Relaxed structures: P63/mmc InSe(0001) on F-43m AlP(111)A

4 cells of InSe(0001) on 4 of AlP(111)A, with [2-1-10] along [10-1]; the film is strained by −4.0% and −4.0% in the plane and +2.4% along its normal. The learned potential PET-MAD placed the film on the substrate, for up to three pairs of terminations. DFT then relaxed up to 6 Å on each side of the interface, with the rest of the substrate held and the rest of the film rigid, and the same atoms of each slab alone.

The interface (28 Al, 24 In, 28 P and 24 Se atoms), relaxed in r2SCAN+rVV10:
104
Lattice="7.7267 0 0 3.8633 6.6915 0 0 0 60.48" pbc="T T F"
Al 1.931 1.122 7.429
P 9.656 5.578 8.157
P 3.769 2.178 8.327
P 7.817 2.179 8.323
P 5.795 5.691 8.324
Al 5.792 3.353 8.846
Al 9.657 3.514 9.203
Al 7.87 6.611 9.203
Al 11.445 6.611 9.201
P 5.795 3.346 11.315
P 9.659 3.352 11.541
P 7.732 6.688 11.542
P 11.585 6.688 11.541
Al 1.932 1.115 12.265
Al 5.795 1.115 12.265
Al 3.863 4.461 12.265
Al 7.727 4.461 12.265
P 1.932 1.115 14.631
P 5.795 1.115 14.631
P 3.863 4.461 14.631
P 7.727 4.461 14.631
Al 3.863 2.231 15.42
Al 7.727 2.231 15.42
Al 5.795 5.576 15.42
Al 9.658 5.576 15.42
P 3.863 2.231 17.785
P 7.727 2.231 17.785
P 5.795 5.576 17.785
P 9.658 5.576 17.785
Al 0 0 18.574
Al 3.863 0 18.574
Al 1.932 3.346 18.574
Al 5.795 3.346 18.574
P 0 0 20.94
P 3.863 0 20.94
P 1.932 3.346 20.94
P 5.795 3.346 20.94
Al 1.932 1.115 21.728
Al 5.795 1.115 21.728
Al 3.863 4.461 21.728
Al 7.727 4.461 21.728
P 1.921 1.108 24.094
P 5.802 1.108 24.094
P 3.861 4.47 24.094
P 7.726 4.46 24.106
Al 3.861 2.229 24.829
Al 7.724 2.222 24.932
Al 5.787 5.578 24.933
Al 9.664 5.579 24.936
P 3.859 2.226 27.237
P 7.725 2.023 27.301
P 5.617 5.676 27.302
P 9.839 5.679 27.305
Al 5.91 3.41 27.542
Al 9.534 3.416 27.538
Al 7.727 6.547 27.539
Se 3.863 6.689 30.096
Se 3.863 0.01 30.315
Se 1.942 3.337 30.315
Se 5.785 3.338 30.316
In 1.839 1.06 31.612
In 5.887 1.059 31.612
In 7.728 4.46 31.643
In 3.863 4.565 31.612
In 1.932 1.115 34.396
In 5.801 1.115 34.396
In 3.866 4.465 34.396
In 7.73 4.462 34.416
Se 0.003 0.001 35.755
Se 3.866 0.001 35.755
Se 1.934 3.347 35.755
Se 5.798 3.347 35.755
Se 1.938 1.107 38.921
Se 5.802 1.107 38.921
Se 3.87 4.453 38.921
Se 7.733 4.453 38.921
In 1.938 3.338 40.276
In 5.801 3.338 40.276
In 3.87 6.684 40.276
In 7.733 6.684 40.276
In 1.932 3.344 43.056
In 5.795 3.344 43.056
In 3.864 6.689 43.056
In 7.727 6.689 43.056
Se 1.932 1.113 44.412
Se 5.795 1.113 44.412
Se 3.863 4.459 44.412
Se 7.727 4.459 44.412
Se 1.944 3.34 47.579
Se 5.807 3.34 47.579
Se 3.875 6.686 47.579
Se 7.739 6.686 47.579
In 1.943 1.11 48.935
In 5.806 1.11 48.935
In 3.875 4.455 48.935
In 7.738 4.455 48.935
In 1.95 1.102 51.712
In 5.813 1.102 51.712
In 3.882 4.447 51.712
In 7.745 4.447 51.712
Se 1.951 3.334 53.066
Se 5.815 3.334 53.066
Se 3.883 6.679 53.066
Se 7.746 6.679 53.066

The strained slab of P63/mmc InSe(0001) alone (24 In and 24 Se atoms), relaxed in r2SCAN+rVV10:
48
Lattice="7.7267 0 0 3.8633 6.6915 0 0 0 35.84" pbc="T T F"
Se 0.006 0.007 6.523
Se 3.87 0.009 6.522
Se 1.938 3.355 6.524
Se 5.804 3.352 6.523
In 1.939 1.122 7.878
In 5.801 1.121 7.879
In 3.871 4.467 7.879
In 7.733 4.47 7.879
In 1.931 1.127 10.654
In 5.793 1.127 10.655
In 3.862 4.472 10.654
In 7.725 4.473 10.654
Se 3.862 0.011 12.006
Se 7.725 0.011 12.006
Se 5.794 3.357 12.006
Se 9.657 3.357 12.006
Se 1.934 1.117 15.172
Se 5.798 1.117 15.172
Se 3.866 4.463 15.172
Se 7.729 4.463 15.172
In 0.002 0.002 16.527
In 3.866 0.002 16.527
In 1.934 3.348 16.527
In 5.797 3.348 16.527
In 3.86 0.008 19.307
In 7.723 0.008 19.307
In 5.791 3.354 19.307
In 9.655 3.354 19.307
Se 1.928 1.123 20.663
Se 5.791 1.123 20.663
Se 3.859 4.469 20.663
Se 7.723 4.469 20.663
Se 0.008 0.004 23.831
Se 3.871 0.004 23.831
Se 1.94 3.35 23.831
Se 5.803 3.35 23.831
In 1.939 1.12 25.186
In 5.802 1.12 25.186
In 3.871 4.465 25.186
In 7.734 4.465 25.186
In 1.946 1.112 27.963
In 5.809 1.112 27.963
In 3.878 4.458 27.963
In 7.741 4.458 27.963
Se 1.947 3.344 29.318
Se 5.811 3.344 29.318
Se 3.879 6.69 29.318
Se 7.742 6.69 29.318

The interface (28 Al, 24 In, 28 P and 24 Se atoms), relaxed in r2SCAN+rVV10:
104
Lattice="7.7267 0 0 3.8633 6.6915 0 0 0 60.48" pbc="T T F"
P 3.901 2.259 7.361
P 7.685 2.257 7.36
P 5.793 5.533 7.359
Al 5.794 3.351 8.321
Al 0.399 0.234 8.353
Al 3.464 0.234 8.354
Al 1.93 2.893 8.353
P 5.795 3.35 10.698
P 9.658 3.374 10.671
P 7.748 6.683 10.673
P 11.57 6.683 10.671
Al 1.931 1.119 11.466
Al 5.796 1.139 11.459
Al 3.88 4.456 11.46
Al 7.71 4.455 11.46
P 1.932 1.115 13.833
P 5.795 1.115 13.833
P 3.863 4.461 13.833
P 7.727 4.461 13.833
Al 3.863 2.231 14.621
Al 7.727 2.231 14.621
Al 5.795 5.576 14.621
Al 9.658 5.576 14.621
P 3.863 2.231 16.987
P 7.727 2.231 16.987
P 5.795 5.576 16.987
P 9.658 5.576 16.987
Al 0 0 17.776
Al 3.863 0 17.776
Al 1.932 3.346 17.776
Al 5.795 3.346 17.776
P 0 0 20.141
P 3.863 0 20.141
P 1.932 3.346 20.141
P 5.795 3.346 20.141
Al 1.932 1.115 20.93
Al 5.795 1.115 20.93
Al 3.863 4.461 20.93
Al 7.727 4.461 20.93
P 1.986 1.033 23.293
P 5.742 1.033 23.292
P 3.864 4.433 23.346
P 7.727 4.476 23.286
Al 7.727 2.186 23.754
Al 3.864 2.209 24.16
Al 5.795 5.51 24.203
Al 9.659 5.51 24.202
P 7.727 2.121 26.018
P 3.864 2.159 26.576
P 5.821 5.437 26.647
P 9.634 5.437 26.646
Al 7.728 0.024 27.161
Al 5.965 3.095 27.273
Al 9.49 3.095 27.273
Al 7.728 6.634 27.422
P 7.728 1.895 28.676
Se 3.866 0.764 29.705
Se 5.713 4.49 30.422
Se 9.749 4.49 30.422
Se 7.731 1.441 30.978
In 7.731 5.65 31.687
In 2.435 2.324 31.9
In 5.301 2.324 31.899
In 3.868 5.633 31.874
In 1.91 2.498 34.63
In 5.826 2.498 34.629
In 7.731 5.852 34.591
In 3.868 5.833 34.67
Se 3.868 1.376 35.991
Se 7.731 1.376 35.991
Se 5.8 4.722 35.991
Se 9.663 4.722 35.991
Se 1.94 2.482 39.157
Se 5.804 2.482 39.157
Se 3.872 5.827 39.157
Se 7.735 5.827 39.157
In 3.872 1.367 40.512
In 7.735 1.367 40.512
In 5.803 4.713 40.512
In 9.667 4.713 40.512
In 3.866 1.373 43.291
In 7.729 1.373 43.291
In 5.797 4.718 43.291
In 9.661 4.718 43.291
Se 1.934 2.488 44.647
Se 5.797 2.488 44.647
Se 3.865 5.834 44.647
Se 7.729 5.834 44.647
Se 3.877 1.369 47.815
Se 7.741 1.369 47.815
Se 5.809 4.715 47.815
Se 9.672 4.715 47.815
In 1.945 2.484 49.171
In 5.808 2.484 49.171
In 3.877 5.83 49.171
In 7.74 5.83 49.171
In 1.952 2.477 51.947
In 5.815 2.477 51.947
In 3.884 5.822 51.947
In 7.747 5.822 51.947
Se 3.885 1.363 53.302
Se 7.748 1.363 53.302
Se 5.817 4.709 53.302
Se 9.68 4.709 53.302
